Relaxed structures from a DFT study of SiMe3(OMe) adsorbed on TiN(111), with a full layer of O in the places of the next N

They can include metastable forms and reference structures, such as a clean host or a free molecule. Learned potentials proposed many of the starting structures, and made any amorphous part.

A slab (C4H12N36O25SiTi48), relaxed in r2SCAN+rVV10 with the first 48 atoms held:
126
Lattice="10.3475 0 0 -5.1737 8.9612 0 0 0 30" pbc="T T F"
O 1.725 0 5
O 6.898 0 5
O -0.862 1.494 5
O 4.311 1.494 5
O 1.725 2.987 5
O 6.898 2.987 5
O -0.862 4.481 5
O 4.311 4.481 5
O -3.449 5.974 5
O 1.725 5.974 5
O -0.862 7.468 5
O 4.311 7.468 5
Ti 3.449 0 5.95
Ti 8.623 0 5.95
Ti 0.862 1.494 5.95
Ti 6.036 1.494 5.95
Ti -1.725 2.987 5.95
Ti 3.449 2.987 5.95
Ti 0.862 4.481 5.95
Ti 6.036 4.481 5.95
Ti -1.725 5.974 5.95
Ti 3.449 5.974 5.95
Ti -4.311 7.468 5.95
Ti 0.862 7.468 5.95
N 0 0 7.17
N 5.174 0 7.17
N 2.587 1.494 7.17
N 7.761 1.494 7.17
N 0 2.987 7.17
N 5.174 2.987 7.17
N -2.587 4.481 7.17
N 2.587 4.481 7.17
N 0 5.974 7.17
N 5.174 5.974 7.17
N -2.587 7.468 7.17
N 2.587 7.468 7.17
Ti 1.725 0 8.389
Ti 6.898 0 8.389
Ti -0.862 1.494 8.389
Ti 4.311 1.494 8.389
Ti 1.725 2.987 8.389
Ti 6.898 2.987 8.389
Ti -0.862 4.481 8.389
Ti 4.311 4.481 8.389
Ti -3.449 5.974 8.389
Ti 1.725 5.974 8.389
Ti -0.862 7.468 8.389
Ti 4.311 7.468 8.389
N 8.63 0.012 9.595
N 0.862 1.501 9.614
N 6.037 1.496 9.617
N -1.718 2.99 9.615
N 3.447 2.993 9.614
N 0.863 4.482 9.606
N 6.023 4.481 9.595
N -1.719 5.975 9.614
N 3.444 5.971 9.616
N -4.31 7.47 9.617
N 0.862 7.462 9.616
N -1.718 8.951 9.594
Ti -0.01 0.022 10.827
Ti 2.608 1.46 10.789
Ti 7.785 1.494 10.826
Ti 5.166 3.008 10.833
Ti 7.721 4.482 10.787
Ti 5.166 5.957 10.824
Ti -2.564 7.473 10.831
Ti 2.609 7.505 10.787
Ti -0.012 8.945 10.823
Ti 0.027 3.034 10.881
Ti 2.538 4.484 10.876
Ti 0.027 5.933 10.874
N 1.748 2.954 12.027
N -0.902 4.483 12.026
N 1.746 6.009 12.03
N 6.911 0.007 12.053
N 4.312 1.484 12.059
N 9.482 1.49 12.057
N 6.89 2.996 12.056
N 4.321 4.483 12.057
N 6.888 5.97 12.057
N -0.865 7.478 12.053
N 4.31 7.481 12.055
N -3.438 8.958 12.057
Ti 0.887 1.522 13.201
Ti -1.714 3.023 13.204
Ti 3.421 2.989 13.207
Ti -1.713 5.952 13.197
Ti 3.422 5.987 13.208
Ti 0.889 7.454 13.197
Ti 6.036 1.508 13.32
Ti -4.297 7.478 13.32
Ti 3.454 0.02 13.363
Ti 8.628 0.006 13.379
Ti 6.045 4.495 13.372
O 5.17 0.007 14.234
O 7.754 1.48 14.233
O 5.186 2.989 14.23
O 7.758 4.482 14.245
O 5.186 5.978 14.23
O -2.588 7.476 14.236
O 2.589 7.475 14.244
O 5.166 8.951 14.235
O 2.585 1.495 14.255
O -0.021 2.955 14.366
O 2.639 4.481 14.376
O -0.028 6.025 14.379
Ti 0.864 4.494 14.707
H -2.042 5.987 16.382
H 0.391 7.728 16.355
H 1.766 2.663 16.458
O 0.792 4.478 16.714
H 1.887 7.194 17.12
C 1.147 3.156 17.209
C 0.808 7.295 17.265
H 0.239 2.573 17.367
H -2.177 4.576 17.431
C -1.794 5.598 17.372
Si 0.02 5.684 17.709
H 1.715 3.264 18.13
H -2.335 6.2 18.107
H 0.647 8.01 18.077
C 0.418 5.19 19.46
H 0.004 4.219 19.736
H 1.493 5.178 19.655
H -0.024 5.933 20.13

A slab (C4H12N36O25SiTi48), relaxed in r2SCAN+rVV10 with the first 48 atoms held:
126
Lattice="10.3475 0 0 -5.1737 8.9612 0 0 0 30" pbc="T T F"
O 1.725 0 5
O 6.898 0 5
O -0.862 1.494 5
O 4.311 1.494 5
O 1.725 2.987 5
O 6.898 2.987 5
O -0.862 4.481 5
O 4.311 4.481 5
O -3.449 5.974 5
O 1.725 5.974 5
O -0.862 7.468 5
O 4.311 7.468 5
Ti 3.449 0 5.95
Ti 8.623 0 5.95
Ti 0.862 1.494 5.95
Ti 6.036 1.494 5.95
Ti -1.725 2.987 5.95
Ti 3.449 2.987 5.95
Ti 0.862 4.481 5.95
Ti 6.036 4.481 5.95
Ti -1.725 5.974 5.95
Ti 3.449 5.974 5.95
Ti -4.311 7.468 5.95
Ti 0.862 7.468 5.95
N 0 0 7.17
N 5.174 0 7.17
N 2.587 1.494 7.17
N 7.761 1.494 7.17
N 0 2.987 7.17
N 5.174 2.987 7.17
N -2.587 4.481 7.17
N 2.587 4.481 7.17
N 0 5.974 7.17
N 5.174 5.974 7.17
N -2.587 7.468 7.17
N 2.587 7.468 7.17
Ti 1.725 0 8.389
Ti 6.898 0 8.389
Ti -0.862 1.494 8.389
Ti 4.311 1.494 8.389
Ti 1.725 2.987 8.389
Ti 6.898 2.987 8.389
Ti -0.862 4.481 8.389
Ti 4.311 4.481 8.389
Ti -3.449 5.974 8.389
Ti 1.725 5.974 8.389
Ti -0.862 7.468 8.389
Ti 4.311 7.468 8.389
N 8.629 0 9.614
N 0.862 1.488 9.616
N 6.037 1.496 9.617
N -1.718 2.977 9.594
N 3.457 3 9.595
N 0.864 4.483 9.617
N 6.035 4.488 9.615
N -1.727 5.98 9.614
N 3.456 5.977 9.615
N -4.311 7.469 9.606
N 0.85 7.468 9.595
N -1.729 8.958 9.616
Ti 2.609 1.531 10.785
Ti 7.784 1.498 10.832
Ti -0.012 2.972 10.823
Ti 5.164 3.009 10.827
Ti -2.566 4.447 10.788
Ti 2.611 4.482 10.827
Ti -0.008 5.995 10.833
Ti 2.548 7.469 10.789
Ti -0.007 8.944 10.824
Ti 5.2 6.021 10.882
Ti -2.636 7.471 10.874
Ti -5.147 8.92 10.874
N 1.747 0.037 12.027
N -3.426 5.94 12.027
N 4.273 7.47 12.03
N -0.865 1.503 12.053
N 4.31 1.508 12.053
N 1.737 2.994 12.052
N 6.91 2.984 12.057
N -0.861 4.471 12.059
N 4.309 4.477 12.058
N 1.717 5.983 12.058
N -0.853 7.471 12.055
N 1.715 8.957 12.058
Ti 3.422 0.014 13.205
Ti 0.887 1.48 13.195
Ti 6.061 4.508 13.204
Ti -1.753 5.976 13.204
Ti 3.461 6.009 13.208
Ti 3.461 8.938 13.2
Ti 6.051 1.502 13.32
Ti 0.862 4.496 13.321
Ti -1.717 3.008 13.362
Ti 3.455 2.994 13.378
Ti 0.874 7.483 13.371
O 5.183 0.003 14.23
O 2.589 1.501 14.241
O 7.76 1.505 14.234
O -0.001 2.993 14.235
O 5.167 2.974 14.233
O 2.578 4.465 14.233
O 0.01 5.977 14.232
O 2.585 7.469 14.248
O -2.587 4.483 14.255
O -0.024 0.051 14.379
O 5.153 5.933 14.375
O -2.542 7.473 14.368
Ti -4.316 7.476 14.71
H 8.71 0.636 16.363
H 1.156 1.74 16.395
H -3.182 5.771 16.452
O -4.262 7.524 16.717
H 3.202 8.02 17.073
C -3.296 6.552 17.207
C 8.85 0.026 17.256
C 1.315 1.343 17.4
H -2.336 7.044 17.363
H 2.383 1.14 17.51
Si -4.892 8.806 17.717
H 8.312 0.51 18.077
H 1.051 2.131 18.111
H 6.675 6.112 18.127
C -4.699 8.193 19.465
H 5.098 7.267 19.643
H -3.657 8.039 19.753
H -5.113 8.95 20.137

A slab (C4H12N36O25SiTi48), relaxed in r2SCAN+rVV10 with the first 48 atoms held:
126
Lattice="10.3475 0 0 -5.1737 8.9612 0 0 0 30" pbc="T T F"
O 1.725 0 5
O 6.898 0 5
O -0.862 1.494 5
O 4.311 1.494 5
O 1.725 2.987 5
O 6.898 2.987 5
O -0.862 4.481 5
O 4.311 4.481 5
O -3.449 5.974 5
O 1.725 5.974 5
O -0.862 7.468 5
O 4.311 7.468 5
Ti 3.449 0 5.95
Ti 8.623 0 5.95
Ti 0.862 1.494 5.95
Ti 6.036 1.494 5.95
Ti -1.725 2.987 5.95
Ti 3.449 2.987 5.95
Ti 0.862 4.481 5.95
Ti 6.036 4.481 5.95
Ti -1.725 5.974 5.95
Ti 3.449 5.974 5.95
Ti -4.311 7.468 5.95
Ti 0.862 7.468 5.95
N 0 0 7.17
N 5.174 0 7.17
N 2.587 1.494 7.17
N 7.761 1.494 7.17
N 0 2.987 7.17
N 5.174 2.987 7.17
N -2.587 4.481 7.17
N 2.587 4.481 7.17
N 0 5.974 7.17
N 5.174 5.974 7.17
N -2.587 7.468 7.17
N 2.587 7.468 7.17
Ti 1.725 0 8.389
Ti 6.898 0 8.389
Ti -0.862 1.494 8.389
Ti 4.311 1.494 8.389
Ti 1.725 2.987 8.389
Ti 6.898 2.987 8.389
Ti -0.862 4.481 8.389
Ti 4.311 4.481 8.389
Ti -3.449 5.974 8.389
Ti 1.725 5.974 8.389
Ti -0.862 7.468 8.389
Ti 4.311 7.468 8.389
N 8.629 0 9.614
N 0.862 1.488 9.616
N 6.037 1.495 9.617
N -1.718 2.977 9.594
N 3.457 3 9.595
N 0.864 4.483 9.617
N 6.035 4.488 9.615
N -1.727 5.98 9.614
N 3.456 5.977 9.615
N -4.311 7.469 9.606
N 0.85 7.468 9.595
N -1.729 8.957 9.616
Ti 2.608 1.531 10.785
Ti 7.784 1.498 10.832
Ti -0.012 2.972 10.823
Ti 5.163 3.009 10.827
Ti -2.566 4.447 10.788
Ti 2.611 4.482 10.827
Ti -0.008 5.995 10.833
Ti 2.547 7.469 10.789
Ti -0.008 8.944 10.824
Ti 5.2 6.021 10.882
Ti -2.636 7.471 10.874
Ti -5.147 8.92 10.874
N 1.746 0.037 12.027
N -3.426 5.94 12.027
N 4.273 7.47 12.03
N -0.866 1.503 12.053
N 4.31 1.508 12.053
N 1.736 2.994 12.052
N 6.909 2.984 12.057
N -0.861 4.471 12.059
N 4.308 4.477 12.058
N 1.716 5.983 12.058
N -0.853 7.471 12.056
N 1.715 8.957 12.058
Ti 3.422 0.014 13.205
Ti 0.887 1.48 13.195
Ti 6.061 4.508 13.204
Ti -1.753 5.976 13.204
Ti 3.461 6.009 13.208
Ti 3.461 8.938 13.2
Ti 6.051 1.502 13.32
Ti 0.861 4.496 13.321
Ti -1.717 3.008 13.363
Ti 3.455 2.994 13.377
Ti 0.873 7.483 13.371
O 5.183 0.003 14.23
O 2.589 1.501 14.241
O 7.76 1.505 14.234
O -0.001 2.993 14.235
O 5.166 2.974 14.233
O 2.578 4.465 14.233
O 0.01 5.977 14.232
O 2.584 7.469 14.248
O -2.587 4.483 14.255
O -0.024 0.051 14.379
O 5.153 5.932 14.374
O -2.543 7.473 14.368
Ti 6.03 7.476 14.708
H 8.717 0.65 16.363
H 1.177 1.728 16.398
H -3.193 5.764 16.447
O -4.267 7.52 16.715
H 3.198 8.034 17.068
C -3.305 6.542 17.204
C 8.852 0.036 17.255
C 1.327 1.333 17.405
H -2.344 7.03 17.364
H 2.392 1.123 17.524
Si -4.892 8.803 17.717
H 8.317 0.521 18.077
H 1.062 2.125 18.111
H 6.662 6.101 18.121
C -4.706 8.183 19.464
H 5.085 7.26 19.637
H -3.666 8.022 19.753
H -5.116 8.94 20.137

A slab (C4H12N36O25SiTi48), relaxed in r2SCAN+rVV10 with the first 48 atoms held:
126
Lattice="10.3475 0 0 -5.1737 8.9612 0 0 0 30" pbc="T T F"
O 1.725 0 5
O 6.898 0 5
O -0.862 1.494 5
O 4.311 1.494 5
O 1.725 2.987 5
O 6.898 2.987 5
O -0.862 4.481 5
O 4.311 4.481 5
O -3.449 5.974 5
O 1.725 5.974 5
O -0.862 7.468 5
O 4.311 7.468 5
Ti 3.449 0 5.95
Ti 8.623 0 5.95
Ti 0.862 1.494 5.95
Ti 6.036 1.494 5.95
Ti -1.725 2.987 5.95
Ti 3.449 2.987 5.95
Ti 0.862 4.481 5.95
Ti 6.036 4.481 5.95
Ti -1.725 5.974 5.95
Ti 3.449 5.974 5.95
Ti -4.311 7.468 5.95
Ti 0.862 7.468 5.95
N 0 0 7.17
N 5.174 0 7.17
N 2.587 1.494 7.17
N 7.761 1.494 7.17
N 0 2.987 7.17
N 5.174 2.987 7.17
N -2.587 4.481 7.17
N 2.587 4.481 7.17
N 0 5.974 7.17
N 5.174 5.974 7.17
N -2.587 7.468 7.17
N 2.587 7.468 7.17
Ti 1.725 0 8.389
Ti 6.898 0 8.389
Ti -0.862 1.494 8.389
Ti 4.311 1.494 8.389
Ti 1.725 2.987 8.389
Ti 6.898 2.987 8.389
Ti -0.862 4.481 8.389
Ti 4.311 4.481 8.389
Ti -3.449 5.974 8.389
Ti 1.725 5.974 8.389
Ti -0.862 7.468 8.389
Ti 4.311 7.468 8.389
N 3.451 0.002 9.613
N 8.623 0.002 9.613
N 0.861 1.495 9.602
N 6.037 1.495 9.607
N -1.726 2.989 9.613
N 3.45 2.989 9.612
N 0.862 4.482 9.609
N 6.038 4.481 9.613
N -1.723 5.977 9.603
N 3.451 5.974 9.602
N -4.31 7.469 9.609
N 0.863 7.47 9.613
Ti 0.008 0.01 10.822
Ti 5.182 0.015 10.827
Ti 2.574 1.497 10.81
Ti 7.75 1.497 10.824
Ti 0.007 2.982 10.823
Ti 5.182 2.979 10.822
Ti -2.578 4.495 10.814
Ti 2.591 4.493 10.822
Ti -0.009 5.978 10.822
Ti 5.165 5.978 10.821
Ti -2.58 7.462 10.822
Ti 2.595 7.458 10.81
N 1.723 0.006 12.056
N 6.892 0.015 12.066
N -0.857 1.497 12.054
N 4.327 1.495 12.065
N 1.722 2.986 12.056
N 6.893 2.976 12.071
N -0.864 4.487 12.058
N 4.311 4.488 12.052
N -3.443 5.977 12.057
N 1.731 5.976 12.056
N -0.864 7.466 12.056
N 4.311 7.465 12.055
Ti 3.443 0.007 13.268
Ti 0.868 1.505 13.33
Ti -1.712 3.009 13.278
Ti 3.437 2.999 13.26
Ti 0.87 4.491 13.288
Ti 6.049 4.504 13.272
Ti -1.716 5.987 13.333
Ti 3.455 5.987 13.33
Ti -4.306 7.479 13.291
Ti 0.873 7.466 13.267
Ti 3.466 8.96 13.261
Ti 6.042 1.508 13.463
O 0.004 0.005 14.229
O 5.174 0 14.229
O 2.586 1.496 14.224
O 7.769 1.49 14.226
O 0.003 2.984 14.231
O 5.166 2.994 14.22
O -2.586 4.486 14.228
O 2.592 4.486 14.23
O -0.003 5.976 14.233
O 5.17 5.976 14.228
O -2.585 7.465 14.232
O 2.59 7.466 14.225
H 7.399 0.011 16.318
H 4.245 4.203 16.334
H 2.963 1.489 16.675
O 6.103 1.545 16.698
H 5.903 4.468 16.882
H 0.625 8.451 16.875
C 6.583 0.245 17.001
C 4.925 4.08 17.178
C 3.388 1.459 17.681
Si 5.048 2.309 17.735
H 6.968 0.188 18.024
H 3.463 0.411 17.982
H 4.552 4.705 17.994
H 2.678 1.942 18.357
C 5.735 2.238 19.472
H 6.748 2.646 19.515
H 5.764 1.223 19.872
H 5.112 2.833 20.144

A slab (C4H12N36O25SiTi48), relaxed in rev-vdW-DF2 with the first 48 atoms held:
126
Lattice="10.362 0 0 -5.181 8.9737 0 0 0 30.042" pbc="T T F"
O 1.727 0 5.007
O 6.908 0 5.007
O -0.863 1.496 5.007
O 4.317 1.496 5.007
O 1.727 2.991 5.007
O 6.908 2.991 5.007
O -0.863 4.487 5.007
O 4.317 4.487 5.007
O -3.454 5.982 5.007
O 1.727 5.982 5.007
O -0.863 7.479 5.007
O 4.317 7.479 5.007
Ti 3.454 0 5.958
Ti 8.635 0 5.958
Ti 0.863 1.496 5.958
Ti 6.045 1.496 5.958
Ti -1.727 2.991 5.958
Ti 3.454 2.991 5.958
Ti 0.863 4.487 5.958
Ti 6.045 4.487 5.958
Ti -1.727 5.982 5.958
Ti 3.454 5.982 5.958
Ti -4.317 7.479 5.958
Ti 0.863 7.479 5.958
N 0 0 7.18
N 5.181 0 7.18
N 2.591 1.496 7.18
N 7.772 1.496 7.18
N 0 2.991 7.18
N 5.181 2.991 7.18
N -2.591 4.487 7.18
N 2.591 4.487 7.18
N 0 5.982 7.18
N 5.181 5.982 7.18
N -2.591 7.479 7.18
N 2.591 7.479 7.18
Ti 1.727 0 8.401
Ti 6.908 0 8.401
Ti -0.863 1.496 8.401
Ti 4.317 1.496 8.401
Ti 1.727 2.991 8.401
Ti 6.908 2.991 8.401
Ti -0.863 4.487 8.401
Ti 4.317 4.487 8.401
Ti -3.454 5.982 8.401
Ti 1.727 5.982 8.401
Ti -0.863 7.479 8.401
Ti 4.317 7.479 8.401
N 8.641 0.001 9.627
N 0.862 1.49 9.628
N 6.046 1.498 9.629
N -1.72 2.981 9.608
N 3.462 3.005 9.608
N 0.865 4.489 9.629
N 6.044 4.494 9.627
N -1.729 5.988 9.627
N 3.46 5.985 9.628
N -4.317 7.479 9.62
N 0.851 7.479 9.609
N -1.731 8.97 9.628
Ti 2.611 1.532 10.799
Ti 7.792 1.5 10.847
Ti -0.01 2.978 10.839
Ti 5.172 3.011 10.843
Ti -2.57 4.455 10.803
Ti 2.612 4.488 10.843
Ti -0.008 6.002 10.848
Ti 2.553 7.48 10.804
Ti -0.007 8.959 10.84
Ti 5.205 6.026 10.894
Ti -2.636 7.481 10.886
Ti -5.156 8.936 10.887
N 1.749 0.036 12.039
N -3.433 5.95 12.041
N 4.279 7.48 12.044
N -0.867 1.503 12.069
N 4.317 1.509 12.068
N 1.737 2.998 12.067
N 6.917 2.988 12.072
N -0.862 4.478 12.074
N 4.315 4.485 12.073
N 1.719 5.99 12.075
N -0.855 7.48 12.07
N 1.718 8.97 12.074
Ti 3.426 0.015 13.218
Ti 0.893 1.483 13.213
Ti 6.071 4.514 13.221
Ti -1.757 5.981 13.22
Ti 3.464 6.019 13.227
Ti 3.464 8.948 13.221
Ti 6.059 1.504 13.345
Ti 0.863 4.5 13.343
Ti -1.72 3.008 13.373
Ti 3.462 3.002 13.381
Ti 0.871 7.491 13.385
O 5.187 0.003 14.259
O 2.591 1.501 14.269
O 7.771 1.505 14.261
O -0.003 2.994 14.264
O 5.174 2.979 14.262
O -2.592 4.489 14.28
O 2.582 4.473 14.261
O 0.007 5.984 14.26
O 2.59 7.481 14.274
O -0.012 0.036 14.398
O 5.163 5.947 14.407
O -2.552 7.482 14.391
Ti -4.318 7.483 14.793
H -0.438 1.519 16.445
H 6.99 5.61 16.451
H 2.599 1.218 16.56
O -4.179 7.508 16.815
H 8.904 0.213 17.09
C -3.33 6.387 17.228
C 9.745 0.884 17.324
H -2.291 6.731 17.335
C 2.49 0.891 17.608
Si -4.279 8.93 17.85
H 3.376 0.296 17.876
H 9.431 1.535 18.156
H 2.49 1.795 18.239
H 6.644 5.98 18.169
C -4.457 8.246 19.583
H 5.042 7.569 19.665
H -3.56 7.715 19.932
H 0.552 0.112 20.274

A slab (C4H12N36O25SiTi48), relaxed in vdW-DF2 with the first 48 atoms held:
126
Lattice="10.6041 0 0 -5.3021 9.1834 0 0 0 30.744" pbc="T T F"
O 1.768 0 5.124
O 7.069 0 5.124
O -0.883 1.531 5.124
O 4.418 1.531 5.124
O 1.768 3.061 5.124
O 7.069 3.061 5.124
O -0.883 4.592 5.124
O 4.418 4.592 5.124
O -3.535 6.122 5.124
O 1.768 6.122 5.124
O -0.883 7.653 5.124
O 4.418 7.653 5.124
Ti 3.534 0 6.098
Ti 8.837 0 6.098
Ti 0.883 1.531 6.098
Ti 6.186 1.531 6.098
Ti -1.768 3.061 6.098
Ti 3.534 3.061 6.098
Ti 0.883 4.592 6.098
Ti 6.186 4.592 6.098
Ti -1.768 6.122 6.098
Ti 3.534 6.122 6.098
Ti -4.418 7.653 6.098
Ti 0.883 7.653 6.098
N 0 0 7.348
N 5.302 0 7.348
N 2.651 1.531 7.348
N 7.953 1.531 7.348
N 0 3.061 7.348
N 5.302 3.061 7.348
N -2.651 4.592 7.348
N 2.651 4.592 7.348
N 0 6.122 7.348
N 5.302 6.122 7.348
N -2.651 7.653 7.348
N 2.651 7.653 7.348
Ti 1.768 0 8.597
Ti 7.069 0 8.597
Ti -0.883 1.531 8.597
Ti 4.418 1.531 8.597
Ti 1.768 3.061 8.597
Ti 7.069 3.061 8.597
Ti -0.883 4.592 8.597
Ti 4.418 4.592 8.597
Ti -3.535 6.122 8.597
Ti 1.768 6.122 8.597
Ti -0.883 7.653 8.597
Ti 4.418 7.653 8.597
N -1.76 3.051 9.825
N 3.542 3.074 9.826
N -4.418 7.653 9.838
N 0.871 7.654 9.826
N 8.84 0.001 9.851
N 0.883 1.528 9.852
N 6.187 1.532 9.857
N 0.884 4.594 9.857
N 6.185 4.596 9.852
N -1.768 6.126 9.851
N 3.538 6.124 9.853
N -1.769 9.181 9.853
Ti 7.985 1.545 11.101
Ti 2.68 1.583 11.057
Ti -0.024 3.042 11.093
Ti 5.279 3.084 11.097
Ti -2.624 4.545 11.059
Ti 2.682 4.582 11.098
Ti -0.005 6.156 11.102
Ti -2.718 7.656 11.15
Ti 2.597 7.653 11.06
Ti -5.266 9.126 11.15
Ti -0.004 9.154 11.095
Ti 5.338 6.185 11.157
N 1.798 0.052 12.302
N 4.414 1.546 12.35
N 1.781 3.066 12.348
N -3.505 6.074 12.303
N 4.363 7.654 12.306
N -0.886 1.538 12.35
N 7.084 3.061 12.353
N -0.888 4.579 12.356
N 4.416 4.589 12.355
N 1.76 6.135 12.354
N -0.876 7.656 12.352
N 1.759 9.174 12.355
Ti 3.497 0.005 13.513
Ti 0.907 1.505 13.506
Ti 6.207 4.631 13.516
Ti -1.805 6.131 13.512
Ti 3.558 6.16 13.521
Ti 3.557 9.156 13.511
Ti 6.2 1.538 13.617
Ti 0.885 4.604 13.616
Ti -1.762 3.083 13.778
Ti 3.54 3.065 13.787
Ti 0.895 7.665 13.789
O 2.655 1.543 14.587
O 7.96 1.553 14.575
O -0.014 3.066 14.579
O 5.287 3.05 14.576
O -2.648 4.59 14.6
O 2.648 4.57 14.575
O 0.015 6.135 14.574
O 2.644 7.656 14.594
O 0.014 9.177 14.575
O 0.004 0.008 14.717
O 5.301 6.117 14.72
O -2.65 7.657 14.706
Ti -4.421 7.657 15.193
H 9.407 0.975 16.838
H 1.873 1.535 16.927
H -3.258 5.897 16.977
O -4.294 7.703 17.255
H 3.492 8.671 17.563
C 9.418 0.368 17.744
C -3.313 6.684 17.729
H -2.337 7.154 17.842
C 1.833 1.235 17.977
H 2.835 0.906 18.269
Si -4.753 9.087 18.27
H 8.947 0.949 18.544
H 1.588 2.124 18.568
H 6.932 6.27 18.668
C -4.713 8.447 20.043
H 5.223 7.593 20.186
H -3.711 8.161 20.369
H 0.247 0.062 20.709
